Relaxed point defects in Zr3TiO8 (I-42m)

Each is one defect in a periodic cell, named by the atoms that it adds and removes. Nearby atoms may have rearranged, and its site needn't be the most stable one. Unless it was free, the lattice is the bulk crystal's, which may come from another functional.

One interstitial Fe atom (FeO40Ti5Zr15, charge +2), loosely relaxed in r2SCAN:
61
Lattice="7.5622 2.5207 -5.2308 -2.5207 7.5622 -5.2308 7.5622 2.5207 5.2308" pbc="T T T"
Zr 5.049 10.083 -10.436
O 3.919 8.964 -8.752
Zr 7.555 10.082 -7.868
Zr 5.185 7.589 -7.799
O 1.565 8.514 -7.109
O 6.496 8.686 -6.762
O 8.886 8.838 -6.304
O 6.101 6.251 -6.196
O 3.924 8.98 -6.161
Ti 10.114 10.044 -5.628
Ti 5.082 4.997 -5.245
Zr 7.556 7.547 -5.201
Zr 2.519 7.557 -5.247
Ti 5.074 10.061 -5.216
O 9.029 11.118 -4.485
O 3.926 6.148 -4.385
O 11.172 9.028 -4.443
O 6.143 3.876 -4.188
O -1.141 6.153 -4.173
O 8.984 6.188 -4.179
O 6.189 8.948 -4.173
O 3.559 3.545 -3.622
O 8.609 3.591 -3.608
O 1.478 6.533 -3.612
O 6.519 6.474 -3.6
O 3.574 8.591 -3.62
O 8.698 8.667 -3.521
Fe 10.087 10.08 -3.29
Zr 2.431 5 -2.655
Zr 5.058 2.674 -2.576
Zr 7.57 5.03 -2.585
Zr 10.075 7.394 -2.567
Zr 5.043 7.542 -2.643
Zr 7.421 10.027 -2.564
O 11.034 9.124 -1.86
O 11.186 3.979 -1.731
O 3.887 6.142 -1.692
O 1.08 3.868 -1.545
O 6.122 4.032 -1.55
O 8.991 6.052 -1.54
O 6.088 8.948 -1.538
O 3.694 8.805 -1.075
O 1.461 1.3 -0.973
O 3.679 3.601 -0.996
O 8.712 3.62 -0.963
O 6.399 6.45 -0.959
O 11.446 6.483 -0.992
O 8.665 8.663 -0.927
Ti 2.48 2.556 -0.022
Zr 10.112 4.996 0.001
Zr 5.034 5.057 0.014
Ti 7.533 7.555 0.018
O 3.649 1.406 0.814
O 6.469 3.626 1.013
O 8.669 6.448 1.02
O 4.01 4.005 1.615
O 9.061 3.983 1.624
O 6.089 6.082 1.631
Zr 5.133 2.546 2.578
Zr 7.576 5.029 2.575
O 6.488 3.682 3.678

One interstitial Fe atom (FeO40Ti5Zr15, charge +4, atomic moments summing to 1.9 μB), loosely relaxed in r2SCAN:
61
Lattice="7.5622 2.5207 -5.2308 -2.5207 7.5622 -5.2308 7.5622 2.5207 5.2308" pbc="T T T"
O 3.86 9.02 -8.949
Zr 5.013 7.685 -7.832
Zr 7.614 10.093 -7.846
O 1.475 8.559 -6.862
O 6.562 8.615 -6.894
O 3.572 6.529 -6.838
O 3.95 8.988 -6.278
O 6.154 6.164 -6.086
O 8.997 8.927 -6.077
Ti 5.002 4.983 -5.278
Zr 2.496 7.538 -5.253
Zr 7.574 7.55 -5.268
Ti 10.144 10.114 -5.276
O 8.979 6.112 -4.373
O 6.183 9.005 -4.373
O 6.287 4.011 -4.279
O 8.862 11.089 -4.276
O -1.262 6.222 -4.182
O 3.996 6.168 -4.243
O 11.159 8.931 -4.242
O 8.731 3.558 -3.763
O 3.731 3.559 -3.721
O 3.531 8.623 -3.733
O 1.448 6.404 -3.551
O 6.653 6.636 -3.337
O 8.5 8.467 -3.331
Zr 7.613 4.819 -2.732
Zr 4.818 7.512 -2.702
Zr 10.33 7.581 -2.703
Zr 7.525 10.277 -2.735
Zr 5.049 2.503 -2.552
Zr 2.571 4.892 -2.608
Fe 7.576 7.55 -1.989
O 8.878 6.269 -1.825
O 6.267 8.826 -1.822
O 1.027 3.961 -1.663
O 6.107 4.009 -1.63
O 11.24 3.956 -1.607
O 4.012 6.045 -1.607
O 1.385 1.297 -1.133
O 8.716 3.715 -1.132
O 11.382 6.465 -1.101
O 3.765 8.631 -1.101
O 3.637 3.582 -1.047
O 6.578 6.529 -0.77
O 8.564 8.558 -0.757
Ti 2.496 2.44 -0.065
Ti 7.602 2.573 -0.066
Zr 5.083 5.031 -0.026
Zr 10.148 5.003 -0.032
Zr 15.082 5.056 -0.03
Ti 7.562 7.538 0.494
O 3.639 1.364 0.956
O 6.473 3.657 0.96
O 8.855 6.37 1.044
O 4.063 3.957 1.5
O 8.943 3.998 1.473
O 6.151 6.189 1.67
Zr 5.052 2.504 2.531
Zr 7.526 5.006 2.622
O 6.425 3.578 3.624

One interstitial Fe atom (FeO40Ti5Zr15, atomic moments summing to 2 μB), loosely relaxed in r2SCAN:
61
Lattice="7.5622 2.5207 -5.2308 -2.5207 7.5622 -5.2308 7.5622 2.5207 5.2308" pbc="T T T"
Zr 5.043 10.078 -10.437
O 4.028 9.078 -8.793
Zr 5.117 7.566 -7.824
Zr 7.546 10.066 -7.827
O 1.467 8.61 -6.929
O 6.462 8.665 -6.777
O 8.877 8.847 -6.255
O 6.14 6.202 -6.194
O 3.898 8.96 -6.166
Ti 10.079 10.081 -5.513
Ti 5.042 5.022 -5.251
Zr 2.519 7.56 -5.216
Zr 7.552 7.554 -5.204
Ti 5.044 10.073 -5.233
O 11.243 8.966 -4.393
O 8.946 11.224 -4.387
O 3.931 6.164 -4.319
O 6.15 3.935 -4.224
O 8.98 6.144 -4.219
O -1.09 6.158 -4.192
O 6.132 8.962 -4.195
O 3.557 3.592 -3.595
O 8.613 3.576 -3.58
O 6.517 6.503 -3.578
O 1.49 6.552 -3.584
O 3.56 8.592 -3.597
O 8.578 8.569 -3.564
Fe 10.085 10.083 -3.217
Zr 5.042 2.615 -2.593
Zr 2.454 5.034 -2.616
Zr 7.556 5.033 -2.599
Zr 10.065 7.457 -2.582
Zr 5.039 7.566 -2.609
Zr 7.476 10.06 -2.586
O 11.193 3.941 -1.671
O 3.922 6.131 -1.674
O 11.124 9.026 -1.7
O 1.07 3.901 -1.576
O 6.136 3.99 -1.574
O 8.979 6.074 -1.573
O 6.136 8.956 -1.544
O 1.414 1.338 -0.958
O 3.663 3.643 -0.971
O 6.407 6.431 -0.957
O 11.448 6.432 -0.971
O 3.721 8.783 -1.034
O 8.715 3.627 -0.948
O 8.699 8.669 -0.928
Ti 2.505 2.528 -0.024
Zr 10.089 5.021 0.022
Zr 5.028 5.055 0.019
Ti 7.54 7.553 -0.002
O 3.648 1.422 0.911
O 6.447 3.62 1.004
O 8.683 6.469 1.005
O 4.014 3.997 1.649
O 9.026 4.001 1.647
O 6.115 6.088 1.632
Zr 5.089 2.521 2.609
Zr 7.556 5.032 2.612
O 6.485 3.643 3.649

One interstitial Fe atom (FeO40Ti5Zr15, charge +1, atomic moments summing to 2.9 μB), loosely relaxed in r2SCAN:
61
Lattice="7.5622 2.5207 -5.2308 -2.5207 7.5622 -5.2308 7.5622 2.5207 5.2308" pbc="T T T"
Zr 5.035 10.074 -10.442
O 3.992 9.036 -8.78
Zr 7.557 10.086 -7.865
Zr 5.18 7.57 -7.829
O 1.478 8.6 -6.968
O 6.496 8.67 -6.793
O 8.9 8.858 -6.279
O 6.143 6.221 -6.212
O 3.912 8.956 -6.177
Ti 10.094 10.065 -5.535
Ti 5.054 5.021 -5.276
Zr 2.521 7.557 -5.227
Zr 7.57 7.557 -5.21
Ti 5.054 10.069 -5.247
O 11.221 8.964 -4.416
O 8.964 11.189 -4.43
O 3.94 6.152 -4.339
O 6.133 3.916 -4.228
O -1.111 6.147 -4.206
O 8.996 6.152 -4.224
O 6.157 8.959 -4.207
O 3.548 3.574 -3.622
O 8.599 3.574 -3.608
O 1.486 6.538 -3.607
O 6.529 6.495 -3.606
O 3.56 8.579 -3.611
O 8.621 8.597 -3.549
Fe 10.086 10.08 -3.156
Zr 5.035 2.664 -2.609
Zr 2.45 5.025 -2.64
Zr 7.567 5.034 -2.611
Zr 10.092 7.404 -2.605
Zr 5.043 7.542 -2.638
Zr 7.426 10.054 -2.595
O 11.186 3.96 -1.701
O 3.92 6.128 -1.686
O 11.122 9.035 -1.731
O 1.083 3.895 -1.577
O 6.135 4.003 -1.585
O 8.987 6.073 -1.581
O 6.099 8.962 -1.565
O 1.42 1.327 -0.982
O 3.68 3.629 -1
O 8.711 3.628 -0.976
O 6.41 6.44 -0.975
O 11.446 6.445 -0.999
O 3.695 8.778 -1.049
O 8.685 8.679 -0.944
Ti 2.508 2.529 -0.047
Zr 10.095 5.009 -0.003
Zr 5.039 5.054 0.001
Ti 7.552 7.555 -0.014
O 3.629 1.401 0.88
O 6.461 3.61 0.995
O 8.673 6.46 0.997
O 4.022 3.98 1.612
O 9.034 3.996 1.623
O 6.107 6.074 1.623
Zr 5.113 2.523 2.591
Zr 7.569 5.031 2.595
O 6.483 3.654 3.65

One interstitial Fe atom (FeO40Ti5Zr15, charge +3, atomic moments summing to 1 μB), loosely relaxed in r2SCAN:
61
Lattice="7.5622 2.5207 -5.2308 -2.5207 7.5622 -5.2308 7.5622 2.5207 5.2308" pbc="T T T"
O 3.876 9.013 -8.941
Zr 5.014 7.663 -7.835
Zr 7.601 10.079 -7.842
O 3.568 6.52 -6.851
O 1.475 8.562 -6.873
O 6.551 8.602 -6.889
O 3.943 8.981 -6.274
O 6.162 6.154 -6.091
O 8.988 8.944 -6.087
Ti 5.012 4.984 -5.261
Zr 2.502 7.531 -5.254
Zr 7.579 7.553 -5.261
Ti 10.134 10.114 -5.256
O 8.985 6.121 -4.357
O 6.178 8.992 -4.36
O 6.285 3.995 -4.287
O 8.867 11.112 -4.285
O -1.243 6.211 -4.186
O 3.993 6.173 -4.249
O 11.167 8.929 -4.25
O 3.714 3.572 -3.715
O 8.724 3.554 -3.743
O 3.537 8.625 -3.718
O 1.457 6.417 -3.552
O 6.64 6.622 -3.367
O 8.521 8.49 -3.371
Zr 7.623 4.843 -2.716
Zr 4.846 7.535 -2.685
Zr 10.296 7.558 -2.693
Zr 7.519 10.25 -2.726
Zr 5.046 2.501 -2.574
Zr 2.565 4.91 -2.607
Fe 7.577 7.552 -2.01
O 8.926 6.214 -1.781
O 6.219 8.882 -1.782
O 1.035 3.97 -1.655
O 6.106 4.003 -1.642
O 11.205 3.973 -1.632
O 4.014 6.051 -1.62
O 1.398 1.327 -1.108
O 8.705 3.684 -1.11
O 11.418 6.457 -1.084
O 3.726 8.639 -1.082
O 3.643 3.587 -1.045
O 6.543 6.506 -0.795
O 8.594 8.58 -0.781
Ti 2.507 2.457 -0.053
Ti 7.593 2.556 -0.055
Zr 5.079 5.04 -0.024
Zr 10.122 5.013 -0.045
Ti 7.56 7.537 0.422
O 3.644 1.36 0.946
O 6.469 3.658 0.948
O 8.833 6.376 1.043
O 4.056 3.954 1.515
O 8.951 3.997 1.492
O 6.144 6.174 1.671
Zr 5.053 2.505 2.539
Zr 7.543 5.016 2.621
O 6.459 3.563 3.601
Zr 7.544 2.524 5.188
